Relaxed crystal structures

ScInHfSe4 (P21/m), relaxed in r2SCAN+rVV10:
{"group": "P2_1/m", "cell": {"a": 6.628, "b": 3.821, "c": 14.344, "beta": 98.95}, "sites": [["In", "2e", 0.2607, 0.25, 0.0315], ["Sc", "2e", 0.6812, 0.25, 0.2875], ["Hf", "2e", 0.1748, 0.75, 0.289], ["Se", "2e", 0.9765, 0.25, 0.1733], ["Se", "2e", 0.4697, 0.75, 0.173], ["Se", "2e", 0.3775, 0.25, 0.3904], ["Se", "2e", 0.8826, 0.75, 0.3901]]}

Sc2GaHfSe6 (C2/m), relaxed in r2SCAN+rVV10:
{"group": "C2/m", "cell": {"a": 6.604, "b": 11.498, "c": 13.962, "beta": 98.79}, "sites": [["Ga", "4i", 0.031, 0, 0.087], ["Hf", "4i", 0.4298, 0, 0.2882], ["Sc", "8j", 0.9303, 0.1653, 0.2815], ["Se", "4i", 0.7203, 0, 0.1602], ["Se", "8j", 0.2294, 0.1632, 0.1609], ["Se", "4i", 0.1334, 0, 0.3881], ["Se", "8j", 0.129, 0.3341, 0.386]]}

GaZrSe3 (P-3m1), relaxed in r2SCAN+rVV10:
{"group": "P-3m1", "cell": {"a": 3.781, "c": 20.279}, "sites": [["Ga", "2c", 0, 0, 0.0598], ["Zr", "2c", 0, 0, 0.3474], ["Se", "2d", "1/3", "2/3", 0.1161], ["Se", "2d", "2/3", "1/3", 0.2699], ["Se", "2d", "1/3", "2/3", 0.4249]]}

MgGa2Hf2Se8 (P-3m1), relaxed in r2SCAN+rVV10:
{"group": "P-3m1", "cell": {"a": 3.818, "c": 25.398}, "sites": [["Mg", "1a", 0, 0, 0], ["Ga", "2d", "1/3", "2/3", 0.1471], ["Hf", "2c", 0, 0, 0.3789], ["Se", "2d", "1/3", "2/3", 0.0565], ["Se", "2c", 0, 0, 0.1907], ["Se", "2d", "2/3", "1/3", 0.3186], ["Se", "2d", "1/3", "2/3", 0.4391]]}

GaAl2Se3 (P-31m), relaxed in r2SCAN+rVV10:
{"group": "P-31m", "cell": {"a": 6.517, "c": 8.141}, "sites": [["Ga", "2e", 0, 0, 0.1501], ["Al", "4h", "1/3", "2/3", 0.1571], ["Se", "6k", 0.3323, 0, 0.2952]]}

Ga2AlSe3 (P-31m), relaxed in r2SCAN+rVV10:
{"group": "P-31m", "cell": {"a": 6.523, "c": 8.071}, "sites": [["Al", "2e", 0, 0, 0.1578], ["Ga", "4h", "1/3", "2/3", 0.1508], ["Se", "6k", 0.3345, 0, 0.2952]]}

GaHfSe3 (R3m), relaxed in r2SCAN+rVV10:
{"group": "R3m", "cell": {"a": 3.753, "c": 61.275}, "sites": [["Ga", "3a", 0, 0, 0.0198], ["Ga", "3a", 0, 0, 0.9801], ["Hf", "3a", 0, 0, 0.1157], ["Hf", "3a", 0, 0, 0.217], ["Se", "3a", 0, 0, 0.7054], ["Se", "3a", 0, 0, 0.6279], ["Se", "3a", 0, 0, 0.4236], ["Se", "3a", 0, 0, 0.8078], ["Se", "3a", 0, 0, 0.5249], ["Se", "3a", 0, 0, 0.9091]]}

GaHfSe3 (R3m), relaxed in r2SCAN+rVV10:
{"group": "R3m", "cell": {"a": 3.789, "c": 28.875}, "sites": [["Ga", "3a", 0, 0, 0.3708], ["Hf", "3a", 0, 0, 0.1772], ["Se", "3a", 0, 0, 0.6668], ["Se", "3a", 0, 0, 0.4554], ["Se", "3a", 0, 0, 0.8964]]}
